Relaxed point defects in Sr3Ru2O7 (I4/mmm)

Each is one defect in a periodic cell, named by the atoms that it adds and removes. Nearby atoms may have rearranged, and its site needn't be the most stable one. Unless it was free, the lattice is the bulk crystal's, which may come from another functional.

One O vacancy (O62Ru18Sr27, net moment 36.8 μB), relaxed in r2SCAN:
107
Lattice="11.8248 0 0 -5.9124 -5.9124 10.1389 0 -23.6496 20.2777" pbc="T T T"
Ru 1.943 -1.991 1.972
Ru 5.912 -1.955 1.989
Ru 9.882 -1.991 1.972
O 3.929 -1.812 1.971
O 7.896 -1.812 1.971
Sr 3.98 -3.942 3.739
Sr 7.844 -3.942 3.739
Sr 0 -3.942 3.779
O 0 -3.942 6.219
O 3.769 -3.942 6.152
O 8.056 -3.942 6.152
Sr 5.912 -5.971 6.369
Sr 1.981 -5.884 6.428
Sr 9.844 -5.884 6.428
Ru 3.93 -7.883 8.142
O 5.912 -7.913 8.121
Ru 7.895 -7.883 8.142
Ru 0 -7.867 8.19
O 1.967 -7.868 8.215
O 9.858 -7.868 8.215
O 0 -5.903 8.196
O 3.962 -5.909 8.193
O 7.863 -5.909 8.193
O 3.961 -11.797 10.133
O 7.864 -11.797 10.133
Sr -1.967 -9.854 10.14
Sr 1.967 -9.854 10.14
Sr 5.912 -9.854 10.072
O 3.961 -7.911 10.133
O 7.864 -7.911 10.133
Sr 5.912 -6.002 10.068
O 0 -7.825 10.166
O 0 -9.854 12.03
O 4.169 -13.789 12.074
O 7.656 -13.789 12.074
O -1.983 -11.983 12.11
O 1.983 -11.983 12.11
Ru 0 -11.841 12.128
Ru 3.97 -11.804 12.111
Ru 7.855 -11.804 12.111
O 5.912 -11.527 12.053
O -3.659 -9.854 12.104
O 3.659 -9.854 12.104
O 5.912 -8.181 12.053
O 0 -13.815 12.164
Sr -2.05 -13.841 13.835
Sr 2.05 -13.841 13.835
Sr 5.912 -13.718 13.944
O 0 -15.766 14.115
O 4.121 -15.766 14.091
O 7.703 -15.766 14.091
O -3.993 -11.833 14.099
O 0 -11.766 14.102
O 3.993 -11.833 14.099
O 2.012 -17.747 16.284
O 5.912 -17.736 16.348
O 9.813 -17.747 16.284
O -2.012 -13.786 16.284
O 2.012 -13.786 16.284
O 5.912 -13.796 16.348
Sr 0 -15.766 16.533
Sr 3.984 -15.766 16.558
Sr 7.841 -15.766 16.558
O 1.951 -19.711 18.332
O 5.912 -19.717 18.334
O 9.874 -19.711 18.332
Ru 5.912 -17.753 18.329
Ru -1.982 -17.737 18.281
O 0 -17.708 18.26
Ru 1.982 -17.737 18.281
O -2 -15.766 18.279
O 2 -15.766 18.279
O 3.945 -17.752 18.354
O 7.88 -17.752 18.354
O 5.912 -15.766 18.371
Sr 0 -19.618 20.207
Sr 3.908 -23.623 20.32
Sr 7.916 -23.623 20.32
O -1.686 -21.679 20.286
O 1.686 -21.679 20.286
O 5.912 -21.679 20.328
Sr -3.908 -19.734 20.32
Sr 3.908 -19.734 20.32
O 5.912 -17.795 20.305
O -1.744 -23.656 22.212
O 1.744 -23.656 22.212
O -3.905 -21.679 22.221
Ru -1.69 -21.679 22.244
Ru 1.69 -21.679 22.244
O 3.905 -21.679 22.221
O 5.912 -23.63 22.303
Ru 5.912 -21.679 22.283
Sr -3.862 -23.604 23.974
Sr 3.862 -23.604 23.974
Sr 0 -23.727 24.082
O 5.912 -25.68 24.241
O -1.919 -25.613 24.238
O 1.919 -25.613 24.238
Sr 5.912 -25.562 26.646
Sr -1.981 -25.649 26.706
Sr 1.981 -25.649 26.706
O 5.912 -27.591 28.108
Ru -3.969 -27.591 28.424
Ru 3.969 -27.591 28.424
Ru 0 -27.591 28.486
O -1.975 -27.591 28.609
O 1.975 -27.591 28.609
